Relaxed structures: amorphous Hf53Al38Ta9 oxide

A learned potential made each cell by melting and quenching, and DFT then relaxed it at 0 K.

A cell of the glass, with its volume free (Al13Hf19O65Ta3), relaxed in r2SCAN+rVV10:
100
Lattice="10.5761 0 0 0 10.5761 0 0 0 10.5761" pbc="T T T"
O 0.98 5.29 0.116
O 6.262 9.425 0.113
O 2.132 1.226 0.219
O 4.745 1.71 0.199
O 9.027 4.747 0.27
O 3.317 8.222 0.364
O 3.517 3.856 0.517
Hf 9.62 6.725 0.489
Hf 4.382 10.123 0.535
Al 6.93 7.911 0.944
O 7.183 2.564 1.017
O 5.495 6.88 0.991
Hf 8.71 1.274 1.099
O 0.681 7.584 1.223
Al 2.144 4.622 1.317
O 0.081 0.456 1.494
O 5.709 4.532 1.666
O 8.052 6.566 1.792
O 1.387 3.25 2.049
O 2.844 10.039 2.007
Hf 5.367 2.469 2.062
Hf 7.975 4.354 2.11
O 2.939 6.008 2.062
Hf 2.344 8.071 2.172
O 5.497 0.419 2.263
O 9.317 2.685 2.418
Hf 1.715 1.127 2.483
O 6.922 8.51 2.615
O 8.136 0.371 2.795
O 9.731 5.05 2.949
Hf 4.907 6.128 2.883
O 3.611 2.009 3.277
O 4.16 7.991 3.344
Al 0.207 3.548 3.386
O 6.77 3.07 3.503
Al 7.688 7.323 3.712
O 6.73 5.79 3.77
Hf 6.537 10.103 3.782
O 0.606 1.85 4.014
O 1.493 8.192 4.079
O 4.278 4.759 4.239
Hf 9.144 1.446 4.289
O 9.339 7.312 4.33
O 2.166 0.061 4.4
O 1.235 4.687 4.458
O 10.095 10.213 4.591
O 9.483 3.375 4.823
Al 10.476 8.532 4.847
O 4.77 10.286 4.845
Hf 3.262 8.755 5.021
Ta 3.656 1.285 5.078
Al 2.752 5.184 5.148
Hf 9.796 5.352 5.093
O 7.009 8.418 5.059
O 7.333 0.767 5.246
Hf 6.229 4.071 5.221
O 4.906 2.502 5.649
O 3.25 6.854 5.636
O 7.959 5.102 5.88
Hf 0.804 0.365 6.219
O 2.245 2.033 6.259
O 9.602 1.341 6.48
O 0.184 6.243 6.52
O 5.633 5.415 6.601
O 0.07 8.88 6.628
O 2.928 10.123 6.592
O 3.011 4.703 6.832
Al 6.914 8.299 6.819
O 7.012 3.074 7
Hf 7.759 1.215 7.144
O 5.081 8.355 7.073
Al 2.719 3.161 7.532
Hf 4.137 6.399 7.53
O 8.148 7.136 7.477
Al 9.96 7.422 7.507
O 7.529 9.701 7.708
Hf 7.309 5.123 7.84
Al 3.79 9.344 7.903
O 2.768 7.924 8.118
O 0.823 0.714 8.218
O 9.274 4.354 8.246
O 4.06 2.565 8.531
O 5.875 6.387 8.847
O 1.643 3.3 8.965
O 6.949 1.103 9.053
O 10.476 6.986 9.152
O 4.124 10.349 9.204
Al 5.7 2.284 9.302
O 6.248 3.969 9.414
O 3.355 5.812 9.354
Al 7.592 9.73 9.504
Ta 10.435 3.966 9.603
Hf 1.894 7.274 9.789
O 1.141 9.209 9.861
Ta 0.523 0.305 10.001
Al 3.104 2.474 10.055
O 9.097 10.525 10.066
O 10.003 2.293 10.236
O 8.246 8.052 10.304
Hf 5.047 5.318 10.366
